Relaxed structures from a DFT study of these cases:
- off-center Hf on Cu's site in CuAl2 (I4/mcm)
- Hf on Al's site in CuAl2 (I4/mcm)

They can include metastable forms and reference structures, such as a clean host or a free molecule. Learned potentials proposed many of the starting structures, and made any amorphous part.

A periodic cell (Al128Cu63Hf), relaxed in r2SCAN:
192
Lattice="-12.0028 0 -9.6007 0 12.0028 -9.6007 12.0028 0 -9.6007" pbc="T T T"
Al -2.014 11.064 -26.371
Al 0.95 9.937 -26.293
Al 0.949 8.031 -23.982
Al -0.958 9.956 -23.969
Al -3.941 11.037 -24.017
Al 2.06 11.041 -23.947
Cu -0.005 5.974 -22.793
Cu -2.999 9 -22.803
Cu 3.003 8.983 -22.778
Cu -5.987 11.996 -22.818
Cu 0.001 11.996 -22.769
Cu 6.003 11.994 -22.805
Al 2.045 6.931 -21.598
Al -0.969 8.019 -21.599
Al 5.065 8.054 -21.589
Al 0.945 9.931 -21.584
Al -5.042 9.955 -21.612
Al -2.061 11.044 -21.588
Al 3.96 11.034 -21.597
Cu 0.003 5.962 -20.403
Cu -3.01 8.993 -20.402
Cu 3.007 8.985 -20.4
Cu -0.011 11.992 -20.402
Cu 6.001 11.999 -20.408
Al -1.183 4.106 -19.216
Al -3.981 5.066 -19.192
Al 2.068 5.051 -19.21
Al 3.971 6.948 -19.21
Al -2.048 6.961 -19.191
Al -5.042 8.041 -19.19
Al 0.961 8.027 -19.208
Al 6.999 8.063 -19.208
Al -6.965 9.929 -19.154
Al -0.958 9.942 -19.216
Al 5.065 9.943 -19.213
Al -3.984 11.034 -19.205
Al 2.042 11.031 -19.219
Al 8.09 11.099 -19.207
Al -9.923 10.795 -19.046
Al 0.831 2.516 -18.658
Cu -3.031 3.01 -17.981
Cu 3.073 3.028 -17.955
Cu -5.988 6.002 -17.987
Cu -0.007 6.015 -17.985
Cu 6.023 6.014 -18.013
Cu -3.003 9.003 -18
Cu 3.01 8.987 -18.017
Cu 9.067 9.05 -18.019
Cu -6.028 11.997 -18.01
Cu 6.009 11.995 -18.014
Cu 0.036 0.065 -17.899
Cu -8.98 8.893 -17.942
Al 0.952 9.942 -16.852
Al -3.938 0.959 -16.809
Al -5.044 3.976 -16.781
Al -2.081 5.085 -16.76
Al 3.977 5.06 -16.787
Al -3.962 6.981 -16.776
Al 2.043 6.954 -16.803
Al 8.057 6.989 -16.816
Al -6.935 8.037 -16.768
Al 5.066 8.047 -16.824
Al -0.966 8.062 -16.787
Al -5.043 9.959 -16.794
Al 6.994 9.963 -16.827
Al -8.054 11.012 -16.775
Al -2.047 11.045 -16.834
Al 3.969 11.037 -16.832
Al 2.097 0.927 -16.703
Al -0.98 2.088 -16.668
Al 0.997 4.048 -16.619
Cu -3.016 3.019 -15.574
Cu 3.022 3.013 -15.552
Cu -6.004 6.007 -15.582
Cu -0.011 6.03 -15.582
Cu 6.007 5.999 -15.62
Cu -8.992 8.977 -15.555
Cu -2.995 9.021 -15.59
Cu 3.019 8.986 -15.628
Cu 9.021 9.007 -15.612
Cu -6.015 11.988 -15.609
Cu 6.03 11.992 -15.62
Cu 0.006 0.009 -15.531
Al 2.088 11.023 -14.535
Al -2.061 0.952 -14.351
Al 3.966 0.957 -14.382
Al -5.049 2.043 -14.4
Al 6.918 2.034 -14.44
Al -6.943 3.977 -14.415
Al -0.966 3.969 -14.37
Al 5.048 3.969 -14.387
Al -9.981 5.041 -14.399
Al -3.955 5.066 -14.378
Al 8.037 5.068 -14.435
Al -8.042 6.944 -14.374
Al -2.04 6.994 -14.375
Al 3.976 6.959 -14.421
Al 9.959 6.96 -14.408
Al 6.981 8.041 -14.427
Al -5.014 8.057 -14.386
Al 0.959 8.065 -14.393
Al -6.949 9.942 -14.389
Al 5.085 9.922 -14.443
Al -0.938 9.989 -14.432
Al -3.954 11.058 -14.405
Al 0.957 2.052 -14.338
Al 2.075 5.076 -14.33
Cu 8.893 3.022 -13.26
Cu -3.015 3.01 -13.185
Cu 3.004 2.998 -13.173
Cu -8.974 3.073 -13.247
Cu -5.989 6.023 -13.19
Cu -0.007 6.009 -13.189
Cu 6.002 6.015 -13.216
Cu 3.01 8.972 -13.222
Cu -2.952 9.067 -13.183
Al 10.795 2.08 -12.157
Al 2.048 0.949 -11.979
Al 8.036 0.946 -12.026
Al -3.976 0.961 -11.994
Al -0.972 2.042 -11.983
Al 5.04 2.038 -11.999
Al -6.951 2.068 -11.992
Al -11.134 3.813 -11.987
Al -5.054 3.971 -11.992
Al 0.949 3.956 -11.991
Al 6.903 3.98 -12.026
Al -8.053 5.017 -11.987
Al 3.967 5.042 -11.994
Al 9.929 5.037 -12.048
Al -2.059 5.065 -11.99
Al 2.033 6.949 -11.999
Al -3.939 6.999 -11.995
Al 8.041 6.961 -12.013
Al 5.066 8.021 -12.01
Al -0.904 8.09 -11.995
Al -5.014 9.97 -11.99
Al 1.032 9.999 -11.99
Al 4.106 10.819 -11.986
Al -1.897 11.146 -11.966
Cu -6.04 0.003 -10.799
Cu -9.159 2.844 -10.801
Cu -3.018 3.007 -10.802
Cu 2.999 2.999 -10.801
Cu 8.89 3.043 -10.82
Cu -6.002 6.001 -10.801
Cu -0.004 6.001 -10.794
Cu 6.007 6.007 -10.801
Cu 3.043 8.89 -10.782
Cu -2.948 9.055 -10.801
Al -8.19 0.868 -9.614
Al -2.072 0.945 -9.619
Al 3.956 0.949 -9.61
Al 9.999 1.032 -9.612
Al -5.071 2.045 -9.605
Al 0.949 2.048 -9.622
Al 6.949 2.033 -9.602
Al -6.986 3.95 -9.614
Al -0.968 3.96 -9.605
Al 5.042 3.967 -9.608
Al 2.038 5.04 -9.603
Al -3.949 5.065 -9.613
Al 3.98 6.903 -9.576
Al -2.033 6.989 -9.612
Al 0.946 8.036 -9.576
Al -0.856 10.106 -9.636
Cu -0.007 0.001 -8.433
Cu -3.019 3.003 -8.425
Cu 2.998 3.004 -8.429
Cu -0.009 6.003 -8.397
Al 2.052 0.957 -7.264
Al -0.962 2.06 -7.255
Al 5.076 2.075 -7.272
Al -3.971 0.949 -7.22
Al -6.961 2.021 -7.202
Al -5.059 3.96 -7.228
Al 0.957 3.966 -7.219
Al 3.969 5.048 -7.214
Al -2.061 5.053 -7.213
Al 2.034 6.918 -7.162
Al -0.945 8.048 -7.196
Cu 0.009 0.006 -6.071
Cu -3.026 3.01 -6.046
Cu 3.013 3.022 -6.05
Cu -0.015 5.988 -5.992
Al 4.048 0.997 -4.983
Al -2.066 0.95 -4.909
Al 0.927 2.097 -4.898
Al -0.991 3.949 -4.826
Cu 0.065 0.036 -3.703
Al 2.516 0.831 -2.944
Hf 0.544 0.544 -1.2

A periodic cell (Al127Cu64Hf), relaxed in r2SCAN:
192
Lattice="-12.0028 0 -9.6007 0 12.0028 -9.6007 12.0028 0 -9.6007" pbc="T T T"
Al 0.983 9.985 -26.379
Al -2.04 11.054 -26.388
Al 0.966 8.054 -24.001
Al -0.948 9.968 -24.001
Al -3.968 11.045 -23.995
Al 2.055 11.057 -23.995
Cu 0.01 6.015 -22.799
Cu -2.987 9.012 -22.799
Cu 3.01 9.005 -22.795
Cu -6.031 11.986 -22.799
Al 0.948 3.956 -21.602
Al -2.033 5.051 -21.602
Al -3.951 6.969 -21.602
Al 2.059 6.954 -21.602
Al -0.944 8.058 -21.602
Al -5.046 9.95 -21.602
Al 0.967 9.969 -21.602
Al 6.962 9.972 -21.602
Al -2.048 11.061 -21.602
Al 3.965 11.055 -21.602
Cu 0.01 6.015 -20.404
Cu -2.987 9.012 -20.404
Cu 3.01 9.005 -20.408
Cu -6.031 11.986 -20.404
Al -10.016 10.989 -19.256
Al 0.939 2.044 -19.198
Al -0.953 3.969 -19.206
Al 2.043 5.034 -19.209
Al -3.95 5.052 -19.199
Al -2.038 6.964 -19.207
Al 3.958 6.956 -19.207
Al -5.033 8.049 -19.206
Al 6.945 8.034 -19.178
Al 0.966 8.054 -19.202
Al -6.958 9.941 -19.198
Al -0.948 9.968 -19.202
Al 5.053 9.965 -19.204
Al -3.968 11.045 -19.209
Al 2.055 11.057 -19.208
Al 8.05 11.052 -19.196
Cu -0.005 0.021 -17.98
Cu -3.002 3.001 -18.004
Cu 2.992 2.995 -18.004
Cu -6.001 6 -18.004
Cu 0.003 6.009 -18.008
Cu 5.983 5.989 -17.994
Cu -8.981 8.997 -17.98
Cu -2.993 9.005 -18.008
Cu 3.012 9.007 -18.018
Cu 9.013 9.004 -17.995
Cu -6.007 11.994 -18.004
Al 2.044 0.954 -16.804
Al -0.956 2.058 -16.783
Al -5.05 3.952 -16.806
Al 0.958 3.968 -16.804
Al 6.953 3.952 -16.796
Al -2.043 5.037 -16.814
Al 3.946 5.046 -16.804
Al -9.951 6.962 -16.787
Al -3.965 6.959 -16.814
Al 2.052 6.962 -16.816
Al 8.038 6.959 -16.788
Al -6.944 8.046 -16.783
Al 5.059 8.046 -16.819
Al -0.937 8.066 -16.814
Al 11.066 8.066 -16.789
Al -5.034 9.96 -16.804
Al 0.983 9.985 -16.824
Al 6.968 9.96 -16.799
Al -8.048 11.046 -16.804
Al 3.954 11.046 -16.798
Al -2.04 11.054 -16.816
Cu 0.005 0.012 -15.584
Cu -3.014 2.983 -15.608
Cu 3.004 3.002 -15.605
Cu -6.019 5.989 -15.608
Cu 0.002 6.013 -15.608
Cu 6.002 6 -15.598
Cu -8.991 9.007 -15.584
Cu -2.99 9.004 -15.608
Cu 3.022 8.997 -15.623
Cu 9.01 9.005 -15.595
Cu 5.995 11.994 -15.599
Al -2.114 6.888 -14.512
Al 0.967 8.051 -14.46
Al -0.951 9.969 -14.46
Al -2.046 0.957 -14.395
Al 3.963 0.962 -14.399
Al -5.059 2.033 -14.401
Al 6.958 2.046 -14.403
Al 0.963 2.052 -14.399
Al -6.969 3.943 -14.401
Al -0.968 3.944 -14.425
Al 5.047 3.957 -14.403
Al -9.96 5.034 -14.394
Al -3.994 5.008 -14.422
Al 2.05 5.05 -14.407
Al 8.053 5.052 -14.403
Al -8.045 6.956 -14.395
Al 3.98 6.955 -14.411
Al 9.965 6.964 -14.396
Al -5.058 8.034 -14.425
Al 6.969 8.049 -14.397
Al 5.045 9.941 -14.405
Al -6.95 9.965 -14.399
Al -3.953 11.052 -14.407
Al 1.987 10.989 -14.347
Cu 0.003 0.01 -13.194
Cu 6.008 0.004 -13.203
Cu -9.019 2.971 -13.198
Cu -3.011 2.994 -13.203
Cu 3.004 3.007 -13.203
Cu 8.995 3.02 -13.202
Cu -6.008 5.991 -13.203
Cu 0.001 5.983 -13.217
Cu 6.021 5.994 -13.202
Cu -3.019 9.003 -13.217
Cu 3.022 8.957 -13.213
Al -3.981 0.95 -12.001
Al 2.053 0.964 -12.001
Al 8.036 0.981 -12.001
Al -6.977 2.025 -12.001
Al 5.046 2.045 -12.001
Al -0.954 2.056 -12.001
Al 11.029 2.06 -12.001
Al -5.064 3.938 -12.001
Al 0.97 3.961 -12.001
Al 6.956 3.955 -12.001
Al -8.052 5.022 -12.001
Al -2.059 4.99 -12.001
Al 3.982 5.035 -12.001
Al -4.012 6.943 -12.001
Al 2.076 6.921 -12.001
Al -1.368 7.634 -12.001
Al -6.946 8.048 -12.001
Al 5.061 8.028 -12.001
Hf 0.614 9.616 -12.001
Al 3.903 10.998 -12.001
Al -2.081 11.078 -12.001
Cu 0.003 0.01 -10.808
Cu 6.008 0.004 -10.799
Cu -9.019 2.971 -10.803
Cu -3.011 2.994 -10.798
Cu 3.004 3.007 -10.799
Cu 8.995 3.02 -10.799
Cu -6.008 5.991 -10.798
Cu 0.001 5.983 -10.785
Cu 6.021 5.994 -10.799
Cu -3.019 9.003 -10.785
Cu 3.022 8.957 -10.789
Al -8.092 0.91 -9.598
Al -2.046 0.957 -9.606
Al 3.963 0.962 -9.602
Al 9.956 0.979 -9.59
Al -5.059 2.033 -9.601
Al 6.958 2.046 -9.599
Al 0.963 2.052 -9.603
Al -6.969 3.943 -9.601
Al -0.968 3.944 -9.577
Al 5.047 3.957 -9.599
Al -3.994 5.008 -9.58
Al 2.05 5.05 -9.595
Al 3.98 6.955 -9.59
Al -2.114 6.888 -9.49
Al 0.967 8.051 -9.542
Al -0.951 9.969 -9.542
Cu 0.005 0.012 -8.418
Cu 6.002 0.003 -8.396
Cu -3.014 2.983 -8.394
Cu 3.004 3.002 -8.396
Cu 0.002 6.013 -8.394
Al -3.956 0.946 -7.203
Al 8.047 0.946 -7.198
Al 2.044 0.954 -7.198
Al -6.966 2.036 -7.216
Al 5.037 2.036 -7.185
Al -0.956 2.058 -7.219
Al 0.958 3.968 -7.198
Al -2.043 5.037 -7.188
Al 3.946 5.046 -7.198
Cu -6.001 0.003 -6.005
Cu -0.005 0.021 -6.022
Cu -3.002 3.001 -5.998
Cu 2.992 2.995 -5.998
Cu 0.003 6.009 -5.994
Al 3.911 0.91 -4.803
Al -2.047 0.979 -4.811
Al 0.939 2.044 -4.804
Al -0.953 3.969 -4.796
Cu -0.045 0.021 -3.612
Al 1.996 0.902 -2.4
Cu -0.045 0.021 -1.189
